Relaxed structures from a DFT study of these cases:
- the reaction SiMe3(NMe2) → SiMe3* + NMe2* (SiMe3(NMe2) = (dimethylamino)trimethylsilane) on amorphous Al2O3 with 7.2 OH per nm²
- the reaction O-H* + SiMe3(NMe2) → O-SiMe3* + HNMe2 (SiMe3(NMe2) = (dimethylamino)trimethylsilane) on amorphous Al2O3 with 7.2 OH per nm²
- (dimethylamino)trimethylsilane adsorbed on amorphous Al2O3 with 7.2 OH per nm²

They can include metastable forms and reference structures, such as a clean host or a free molecule. Learned potentials proposed many of the starting structures, and made any amorphous part.

A slab (Al36C5H29NO61Si), relaxed in r2SCAN+rVV10 with the first 52 atoms held:
133
Lattice="10.3634 0 0 -0.0736 10.699 0 0 0 32.5" pbc="T T F"
H 0.559 4.656 6
H 9.607 0.713 6.198
H 5.632 10.403 6.731
O 0.467 5.129 6.828
O 9.748 10.666 6.761
H 9.216 6.821 7.071
O 5.081 10.394 7.52
H 5.85 3.325 7.611
H 1.074 0.032 7.696
O 8.667 6.339 7.703
O 9.895 2.857 7.856
O 7.309 9.059 7.923
O 7.394 1.112 8.008
O 5.21 2.731 8.013
O 2.407 3.369 8.13
Al 9.449 4.684 8.081
Al 1.776 5.05 8.104
O 2.843 6.349 8.106
Al 8.641 10.293 8.097
O 1.708 0.529 8.281
Al 1.059 2.227 8.485
Al 5.694 1.061 8.626
O 7.882 4.029 8.639
O 9.609 8.793 8.656
Al 8.473 2.212 8.85
Al 5.698 9.097 8.78
Al 8.071 7.672 8.858
O 3.776 9.044 9.201
Al 3.864 3.176 9.336
O 0.419 4.942 9.326
O 9.387 0.712 9.424
Al 3.141 7.388 9.432
O 4.031 1.361 9.509
O 6.329 7.542 9.528
Al 2.936 10.63 9.5
O 5.972 10.427 9.972
Al 6.879 4.149 10.114
O 0.801 2.328 10.245
O 5.134 4.168 10.174
Al 10.305 8.272 10.16
O 1.593 7.613 10.329
O 9.011 7.104 10.36
O 7.605 2.534 10.503
O 2.728 4.054 10.619
Al 0.226 0.58 10.739
O 4.096 6.629 10.674
Al 0.954 4.024 10.782
O 1.936 10.629 10.955
O 7.274 5.504 11.122
Al 5.875 6.843 11.183
O 9.971 9.604 11.252
Al 4.009 4.947 11.604
Al 5.915 10.107 11.642
Al 8.894 5.93 11.715
O 10.051 4.543 11.95
Al 8.027 1.833 12.089
Al 2.017 7.286 12.066
O 9.729 1.303 12.212
O 6.399 8.425 12.216
O 4.395 10.547 12.458
O 6.877 0.581 12.582
O 2.478 5.654 12.563
O 5.242 5.967 12.618
O 0.323 7.471 12.667
Al 2.556 10.407 12.68
O 4.492 3.564 12.753
Al 10.111 9.151 12.91
O 2.799 8.539 13.029
O 7.659 3.136 13.206
O 2.278 1.464 13.294
O 8.677 6.017 13.512
O 0.904 10.252 13.52
Al 0.372 1.24 13.728
Al 6.01 3.313 13.742
Al 3.506 2.55 13.778
Al 9.563 4.393 13.864
Al 7.104 8.387 13.902
Al 5.361 0.22 13.993
O 8.857 8.623 14.034
Al 2.242 5.402 14.29
Al 5.165 6.105 14.32
O 0.097 2.903 14.383
Al 9.988 7.036 14.404
O 5.061 1.893 14.464
O 0.542 5.509 14.56
O 6.586 9.913 14.729
H 1.617 3.355 14.846
O 2.564 3.711 14.779
O 3.847 10.056 14.849
O 5.887 4.604 14.916
O 3.52 6.546 14.851
O 6.555 7.045 14.903
Al 2.917 8.343 14.883
O 9.475 0.774 15.003
O 1.079 8.059 15.11
O 8.588 4.209 15.471
Al 8.006 10.609 15.588
Al 7.32 5.437 15.71
Al 9.203 2.503 15.778
H 3.849 10.136 15.819
H 0.914 8.415 15.991
O 7.551 1.553 16.172
O 9.267 6.991 16.276
H 8.822 7.897 16.445
H 6.772 1.885 16.62
O 3.166 8.608 16.634
H 2.07 6.018 16.8
O 8.313 9.376 16.809
H 1.012 4.591 17.066
H 3.25 7.866 17.231
O 10.039 2.604 17.291
H 5.983 7.561 17.291
C 1.304 5.575 17.434
N 6.74 5.607 17.42
H 7.629 9.242 17.47
Si 10.192 6.65 17.747
H 10.3 1.808 17.752
H 0.941 8.965 17.775
H 7.255 3.628 17.897
H 4.816 6.379 17.888
C 5.888 6.66 17.902
H 5.499 3.958 17.959
C 6.504 4.383 18.15
H 1.757 5.421 18.421
C 0.354 8.312 18.424
H 9.025 4.774 18.827
H 9.862 8.88 18.788
H 6.112 6.926 18.952
C 9.223 5.815 19.079
H 6.579 4.537 19.237
H 8.286 6.308 19.33
H 0.997 8.091 19.283
H 9.872 5.828 19.962
